Relaxed point defects in CuZn3InS5 (P1)

Each is one defect in a periodic cell, named by the atoms that it adds and removes. Nearby atoms may have rearranged, and its site needn't be the most stable one. Unless it was free, the lattice is the bulk crystal's, which may come from another functional.

In in place of one Zn atom (Cu8In9S40Zn23, charge +1), relaxed in r2SCAN:
80
Lattice="6.3189 3.3323 9.6109 6.3229 -3.3293 -9.6107 0.0009 13.3154 -0.0036" pbc="T T T"
S 5.458 -2.281 -7.805
In 6.339 6.562 -7.753
In 6.339 0.066 -7.708
S 5.483 4.268 -7.695
S 8.668 3.293 -5.757
S 8.8 9.949 -5.763
In 6.346 9.986 -5.751
S 5.459 1.16 -5.681
Zn 6.36 3.331 -5.732
S 5.426 7.691 -5.7
S 8.662 -0.023 -3.966
S 8.662 6.632 -3.96
Zn 3.143 4.435 -3.936
S 5.489 4.442 -3.856
Zn 9.476 4.435 -3.94
Zn 3.074 11.107 -3.922
Zn 9.509 11.129 -3.887
Zn 6.337 0.058 -3.835
Zn 6.34 6.603 -3.809
S 5.454 11.17 -3.758
Zn 6.276 3.362 -1.957
In 3.162 1.081 -1.923
S 5.642 1.114 -1.884
In 9.489 1.085 -1.923
S 2.322 3.431 -1.937
S 8.644 3.432 -1.944
In 3.16 7.721 -1.915
In 9.498 7.722 -1.913
S 5.641 7.759 -1.906
Zn 6.289 9.988 -1.895
S 2.323 10.081 -1.929
S 8.649 10.081 -1.943
S 5.495 4.507 -0.095
S 11.81 4.512 -0.122
S 5.503 11.162 -0.071
S 11.819 11.16 -0.093
Zn 3.169 4.459 0.016
Zn 9.48 4.459 0.016
Cu 0.017 6.652 -0.001
Cu 6.33 6.656 0.006
Zn 3.177 11.097 0.027
Zn 9.487 11.101 0.026
Cu 0.032 13.298 -0.045
Cu 6.341 13.311 0.005
S 2.303 6.614 0.111
S 8.617 6.615 0.101
S 2.314 13.262 0.1
S 8.627 13.262 0.087
S 5.523 0.992 1.916
Zn 3.2 1.102 1.938
S 2.488 3.326 1.935
In 6.317 3.337 1.927
S 8.799 3.338 1.933
S 5.499 7.635 1.916
S 2.485 9.974 1.938
In 6.321 9.957 1.938
S 8.8 9.973 1.927
Zn 9.401 1.089 1.979
Zn 3.166 7.721 2.001
Zn 9.46 7.724 1.995
Cu 3.172 4.479 3.823
Cu 9.486 4.481 3.823
Cu 3.202 11.085 3.828
Cu 9.442 11.115 3.828
S 8.683 13.278 3.848
S 5.459 4.502 3.926
S 8.665 6.626 3.855
Zn 6.354 6.667 3.873
S 5.482 11.152 3.932
Zn 6.357 13.319 3.868
S 8.653 3.319 5.645
Zn 6.316 3.342 5.746
S 5.492 7.799 5.746
S 8.653 9.958 5.656
S 5.516 14.456 5.749
Zn 6.317 9.986 5.768
Zn 6.276 6.691 7.627
Zn 6.274 13.35 7.643
S 5.643 4.442 7.696
S 5.648 11.104 7.712

In in place of one Zn atom (Cu8In9S40Zn23, charge -1), relaxed in r2SCAN:
80
Lattice="6.3189 3.3323 9.6109 6.3229 -3.3293 -9.6107 0.0009 13.3154 -0.0036" pbc="T T T"
Cu 6.341 3.303 -9.566
S 5.521 4.359 -7.681
In 6.305 6.712 -7.628
In 6.32 -0.261 -7.491
In 6.492 10.671 -5.898
S 8.674 3.27 -5.746
Zn 6.358 3.353 -5.74
S 5.54 8.032 -5.689
S 5.436 1.227 -5.644
S 8.623 -0.049 -3.943
Zn 3.169 4.444 -3.935
Zn 9.478 4.402 -3.918
S 5.513 4.522 -3.876
S 8.658 6.589 -3.946
Zn 6.31 6.741 -3.909
Zn 3.077 11.107 -3.903
Zn 9.504 11.1 -3.94
Zn 6.267 0.047 -3.813
S 5.358 11.221 -3.538
S 2.314 3.436 -1.955
Zn 6.299 3.415 -1.984
In 9.516 1.029 -1.884
In 3.144 1.072 -1.922
S 5.615 1.189 -1.874
S 8.673 3.406 -1.913
In 3.194 7.727 -1.901
In 9.497 7.704 -1.921
S 5.669 7.751 -1.887
Zn 6.279 9.991 -1.852
S 2.294 10.057 -1.916
S 8.646 10.054 -1.949
S 5.495 4.546 -0.13
S 11.803 11.098 -0.116
Zn 3.166 4.433 0.009
S 11.888 4.48 0.026
Cu 6.371 6.669 0.029
Zn 3.144 11.076 0.044
S 5.469 11.12 0.004
Zn 9.476 11.077 0.02
S 8.483 13.169 0.02
Cu 6.227 13.291 -0.039
Zn 9.574 4.423 0.055
S 2.316 6.6 0.101
S 8.66 6.59 0.114
S 2.307 13.249 0.101
S 11.434 1.047 1.245
S 5.538 0.99 1.911
Zn 9.278 1.052 1.906
S 2.518 3.299 1.899
In 6.28 3.348 1.881
S 8.741 3.342 1.942
S 5.503 7.628 1.937
Zn 3.21 1.072 2.01
Zn 3.156 7.695 2.004
Zn 9.504 7.727 1.996
S 2.474 9.939 1.951
In 6.363 9.944 1.978
S 8.844 9.979 1.967
Cu 3.117 4.421 3.828
Cu 9.477 4.484 3.814
Cu 3.266 10.972 3.844
Cu 9.574 11.167 3.837
S 5.426 4.504 3.882
S 8.668 6.643 3.856
Zn 6.355 6.654 3.895
S 2.625 13.147 3.864
Zn 6.35 13.314 3.874
S 8.667 13.294 3.854
S 5.539 11.111 3.971
S 8.638 3.323 5.634
Zn 6.317 3.318 5.655
S 8.701 9.978 5.652
S 5.503 7.772 5.781
Zn 6.366 9.941 5.79
S 5.526 14.435 5.769
S 5.66 4.438 7.55
Zn 6.249 6.703 7.724
S 5.651 11.042 7.724
Zn 6.264 13.283 7.651
Cu 6.374 16.534 9.386

One Cu vacancy (Cu17In18S90Zn54, charge -1), relaxed in r2SCAN:
179
Lattice="6.3194 9.9901 9.609 -6.3238 -9.9861 9.6143 12.639 -9.9816 9.6146" pbc="T T T"
Cu 3.159 -2.176 3.823
Zn 0.023 0.032 3.835
S -0.844 -2.161 3.927
S 2.349 -0.026 3.856
Zn -3.169 -5.552 5.685
Zn 3.156 -5.542 5.673
S 2.342 -3.353 5.652
Zn -0.001 -3.331 5.743
Zn 3.157 1.118 5.663
S 2.34 3.308 5.655
S -0.822 -5.525 5.757
S 5.5 -5.526 5.757
Zn 6.321 -3.331 5.753
Zn 6.276 0.029 7.646
S -3.997 -6.564 7.667
Zn -0.059 -6.642 7.65
S 2.322 -6.553 7.672
Zn 6.287 -6.633 7.651
S 8.651 -6.567 7.674
S -0.666 -2.226 7.709
In 3.17 -2.249 7.691
S 5.651 -2.222 7.711
S 2.331 0.106 7.675
In 3.179 4.416 7.69
S 5.654 4.438 7.704
S -0.833 -5.49 9.522
S 5.495 -5.488 9.521
S 5.502 1.176 9.521
S 5.505 7.865 9.514
Cu 0.011 -9.991 9.62
Cu 6.345 -9.989 9.624
Zn -3.177 -5.56 9.641
Zn 3.164 -5.536 9.642
Zn 9.5 -5.544 9.636
Cu 0.014 -3.34 9.62
Cu 6.338 -3.336 9.621
Zn 3.168 1.132 9.643
Cu 6.332 3.337 9.624
S -4.068 -10.035 9.724
S 2.303 -10.028 9.718
S 8.626 -10.032 9.721
S 2.306 -3.372 9.715
S 8.629 -3.376 9.717
S 2.309 3.293 9.713
S -0.828 -9.003 11.531
S 5.489 -8.998 11.528
S 11.824 -9.024 11.514
In -0.014 -6.674 11.544
In 6.33 -6.674 11.54
In 12.626 -6.731 11.534
S -0.822 -2.344 11.527
S 5.496 -2.34 11.527
S 11.816 -2.342 11.526
In -0.001 -0.012 11.546
In 6.316 -0.007 11.546
S 5.497 4.329 11.532
In 6.303 6.683 11.494
S 8.796 6.653 11.545
Zn -3.192 -8.945 11.566
Zn 3.149 -8.909 11.609
Zn 9.526 -8.922 11.616
S -3.846 -6.67 11.558
S 2.473 -6.659 11.553
S 8.802 -6.663 11.551
Zn 3.151 -2.253 11.609
Zn 9.474 -2.254 11.608
S 2.482 -0.001 11.55
S 8.8 -0.002 11.55
Zn 3.157 4.408 11.611
Zn 9.466 4.415 11.604
Cu 3.165 -12.164 13.446
Cu 9.501 -12.163 13.444
Cu -3.157 -5.511 13.441
Cu 3.166 -5.507 13.444
Cu 9.498 -5.508 13.439
Cu 3.168 1.151 13.447
Cu 9.489 1.151 13.444
S -0.863 -12.148 13.542
S 5.461 -12.142 13.54
Zn 0.025 -9.976 13.477
S 2.344 -10.013 13.469
Zn 6.357 -9.976 13.475
S 8.663 -10.015 13.472
S -0.857 -5.483 13.541
S 5.463 -5.489 13.537
S 11.794 -5.488 13.53
S 2.345 -3.357 13.464
S 8.666 -3.357 13.465
Zn 0.026 -3.307 13.495
Zn 6.349 -3.317 13.482
Zn 12.679 -3.328 13.475
S 5.466 1.176 13.542
S 11.785 1.171 13.545
S 2.345 3.3 13.464
S 8.668 3.3 13.463
Zn 6.349 3.352 13.474
Zn 3.153 -15.533 15.299
S 2.335 -13.338 15.268
S 8.661 -13.334 15.266
Zn 3.156 -8.867 15.287
Zn 9.48 -8.867 15.284
S 2.339 -6.68 15.267
S 8.658 -6.674 15.264
Zn 3.136 -2.204 15.293
Zn 9.479 -2.207 15.282
S 2.336 -0.015 15.267
S 8.653 -0.021 15.265
S 14.983 -0.008 15.282
S 5.494 -15.495 15.361
Zn 6.322 -13.314 15.367
S -0.82 -8.851 15.367
S 5.499 -8.851 15.366
S 11.821 -8.851 15.375
Zn -0.002 -6.653 15.37
Zn 6.319 -6.655 15.369
Zn 12.637 -6.656 15.36
S -0.825 -2.187 15.368
S 5.491 -2.195 15.364
S 11.821 -2.187 15.358
Zn 6.311 0.003 15.377
Zn 12.653 0.007 15.379
Zn 6.252 -16.642 17.252
In 3.169 -12.243 17.31
S 5.648 -12.205 17.326
In 9.492 -12.24 17.309
Zn 6.275 -9.957 17.262
Zn 12.594 -9.956 17.26
S 2.328 -9.885 17.288
S 8.648 -9.881 17.29
In 3.161 -5.563 17.308
In 9.492 -5.577 17.304
S 5.645 -5.548 17.323
S 11.968 -5.543 17.322
Zn -0.07 -3.274 17.3
Zn 6.273 -3.298 17.26
Zn 12.599 -3.293 17.255
S 2.324 -3.221 17.288
S 8.65 -3.221 17.284
S 14.964 -3.22 17.283
S 5.633 1.108 17.322
In 9.486 1.083 17.305
S 11.963 1.113 17.327
In 15.877 1.07 17.326
In 3.132 1.049 17.353
S 5.501 -15.475 19.139
S 5.497 -8.812 19.138
S 11.819 -8.811 19.136
S 5.496 -2.158 19.13
S 11.814 -2.151 19.129
Cu 6.335 -13.326 19.234
Cu 6.332 -6.657 19.236
Cu 12.656 -6.655 19.233
Zn 15.854 -2.203 19.249
S 8.626 -13.359 19.332
Zn 3.164 -8.856 19.256
Zn 9.487 -8.859 19.26
S 2.302 -6.699 19.327
S 8.624 -6.696 19.328
Zn 3.145 -2.154 19.262
Zn 9.486 -2.198 19.256
S 5.489 -5.669 21.143
S 11.809 -5.661 21.137
In 6.308 -3.336 21.149
In 12.645 -3.333 21.15
Zn 9.473 -12.238 21.221
In 6.316 -9.999 21.161
S 8.796 -9.985 21.169
Zn 9.469 -5.577 21.222
S 8.792 -3.327 21.164
S 15.119 -3.326 21.163
S 8.67 -13.337 23.08
Cu 9.485 -8.835 23.065
S 11.781 -8.808 23.147
S 8.664 -6.682 23.078
Zn 6.348 -6.645 23.091
Zn 12.667 -6.64 23.092
Zn 9.476 -12.183 24.9
Zn 12.622 -9.952 25.013
S 11.99 -8.872 26.948
